Relaxed point defects in Li2Sn3O7 (C2)

Each is one defect in a periodic cell, named by the atoms that it adds and removes. Nearby atoms may have rearranged, and its site needn't be the most stable one. Unless it was free, the lattice is the bulk crystal's, which may come from another functional.

One interstitial H atom (HLi16O56Sn24, charge +1), loosely relaxed in r2SCAN+rVV10:
97
Lattice="0 10.596 0 -10.3345 2.649 -0.0012 -0.0512 5.298 10.01" pbc="T T T"
O -0.021 1.684 0.002
O -0.01 6.974 0.002
O -4.456 9.757 0.149
O -1.446 4.415 0.209
O -4.447 4.459 0.167
O -1.464 9.689 0.2
O -3.046 1.795 0.285
O -3.055 7.091 0.28
Li -7.457 6.17 0.951
Sn -1.236 2.69 1.237
Li -9.908 7.979 1.229
Sn -1.232 7.973 1.241
Li -10.019 13.162 1.209
Sn -4.668 2.694 1.277
Sn -2.884 5.311 1.296
Sn -4.671 8.004 1.264
Sn -2.883 10.609 1.287
Li -7.493 9.986 1.539
H -8.213 3.971 1.663
O -3.037 3.531 2.298
O -3.063 8.836 2.3
O -8.739 3.679 2.445
O -1.548 6.344 2.439
O -1.518 11.631 2.417
O -10.29 6.302 2.462
O -4.386 6.285 2.502
O -0.029 8.962 2.508
O -4.357 11.572 2.519
O -5.908 3.591 2.629
O -5.973 8.924 2.564
O -8.802 9.002 2.615
O -7.259 11.482 2.744
O -7.304 6.229 2.766
Li -2.852 7.342 3.508
Li -2.83 12.619 3.5
Sn -5.683 5.346 3.774
Li -0.477 5.315 3.795
Sn -9.11 5.378 3.773
Sn -7.474 8.002 3.809
Li -0.558 10.544 3.799
Sn -5.656 10.629 3.801
Sn -9.137 10.659 3.777
Sn -7.395 13.242 3.757
O -7.379 4.454 4.705
O -8.931 12.431 4.737
O -7.325 9.785 4.782
O -8.905 7.063 4.853
O -5.93 7.102 4.923
O -5.914 12.381 4.945
O -10.357 14.939 4.941
O -10.342 9.664 5.032
O -1.493 4.402 5.188
O -4.498 4.478 5.17
O -1.492 9.706 5.233
O -4.48 9.753 5.188
O -3.069 7.104 5.296
O -3.063 12.386 5.287
Li -9.909 13.257 6.223
Sn -1.235 13.286 6.219
Sn -2.908 5.317 6.287
Li -9.886 7.949 6.284
Sn -4.708 7.983 6.286
Sn -1.257 7.991 6.26
Sn -2.918 10.614 6.318
Sn -4.683 13.297 6.263
Li -7.563 15.385 6.503
Li -7.499 9.96 6.575
O -3.096 8.837 7.325
O -3.08 14.141 7.295
O -1.569 6.348 7.437
O -1.561 11.663 7.423
O -4.405 6.283 7.525
O -10.368 11.638 7.522
O -4.401 11.595 7.539
O -5.992 14.231 7.548
O -10.364 16.908 7.502
O -6.007 8.926 7.599
O -8.811 8.991 7.632
O -8.844 14.314 7.567
O -7.323 6.214 7.781
O -7.308 11.469 7.76
Li -2.884 7.321 8.508
Li -2.838 12.671 8.51
Sn -7.506 13.286 8.677
Li -0.541 5.278 8.773
Sn -7.508 7.979 8.834
Sn -9.191 10.628 8.777
Sn -5.694 10.627 8.806
Li -0.563 10.608 8.764
Sn -9.167 15.938 8.794
Sn -5.717 15.954 8.805
O -7.359 15.027 9.752
O -5.953 7.112 9.947
O -7.387 9.785 9.876
O -8.843 12.319 9.872
O -8.951 17.64 9.864
O -6.02 12.371 9.988

One interstitial H atom (HLi16O56Sn24, charge -1), loosely relaxed in r2SCAN+rVV10:
97
Lattice="0 10.596 0 -10.3345 2.649 -0.0012 -0.0512 5.298 10.01" pbc="T T T"
O -10.322 4.374 0.006
O -10.32 9.688 0.012
O -4.424 4.495 0.12
O -4.404 9.786 0.12
O -1.427 4.427 0.177
O -2.999 7.155 0.243
O -1.422 9.748 0.231
O -3.009 1.831 0.265
Sn -4.656 2.733 1.217
Sn -1.215 2.716 1.235
Sn -2.858 5.343 1.223
Li -9.867 7.968 1.23
Sn -4.66 8.037 1.229
Li -9.872 13.256 1.232
Sn -1.215 8.021 1.256
Sn -2.876 10.644 1.282
Li -7.581 4.628 1.533
Li -7.524 10.066 1.507
O -3.052 3.571 2.268
O -4.364 6.246 2.335
O -3.066 8.864 2.298
O -1.561 6.375 2.423
O -6.009 9.058 2.389
O -1.551 11.681 2.437
O -5.993 3.63 2.498
O -0.03 3.704 2.522
O -10.33 11.63 2.528
O -4.374 11.622 2.474
O -8.849 3.688 2.627
O -7.369 6.149 2.638
O -8.812 9.024 2.562
O -7.304 11.524 2.738
Li -2.953 7.321 3.482
Li -2.85 12.684 3.486
Sn -7.429 7.968 3.623
Sn -5.668 5.348 3.668
Sn -5.681 10.668 3.748
Li -0.536 5.329 3.767
Sn -9.124 5.379 3.768
Sn -9.124 10.638 3.799
Li -0.486 10.62 3.771
Sn -7.489 13.28 3.765
O -5.646 7.246 4.32
O -7.296 4.488 4.728
O -7.311 9.738 4.714
O -8.799 7.076 4.813
O -8.888 12.346 4.857
O -5.913 12.436 4.874
O -0.043 6.998 5.003
O -10.339 14.969 5.012
O -4.481 4.502 5.114
O -4.496 9.799 5.13
O -1.487 4.41 5.191
O -1.493 9.742 5.204
O -3.066 7.104 5.286
O -3.066 12.408 5.266
Li -9.843 7.982 6.226
Sn -4.809 7.983 6.204
Sn -1.284 8.012 6.228
Li -9.926 13.248 6.246
Sn -4.702 13.333 6.23
Sn -1.251 13.296 6.242
Sn -2.899 5.335 6.295
Sn -2.95 10.619 6.288
H -6.358 7.279 6.411
Li -7.44 10.03 6.533
Li -7.542 15.33 6.522
O -3.136 8.829 7.25
O -3.078 14.141 7.272
O -1.543 6.373 7.426
O -1.586 11.653 7.424
O -0.058 8.985 7.499
O -4.41 11.652 7.5
O -6.018 14.263 7.515
O -0.051 14.299 7.51
O -4.304 6.214 7.588
O -8.801 9.042 7.567
O -8.861 14.353 7.584
O -5.961 9.124 7.676
O -7.342 11.555 7.736
O -7.364 6.187 7.802
Li -2.906 7.342 8.467
Li -2.885 12.658 8.465
Sn -7.457 8.037 8.733
Sn -7.532 13.316 8.725
Li -0.508 5.335 8.775
Li -0.487 10.62 8.762
Sn -9.16 10.674 8.764
Sn -5.719 10.739 8.83
Sn -9.158 16.003 8.789
Sn -5.691 15.956 8.783
O -7.4 9.821 9.78
O -8.962 12.406 9.796
O -7.341 15.071 9.75
O -8.906 17.724 9.818
O -5.929 7.138 9.889
O -5.951 12.488 9.887
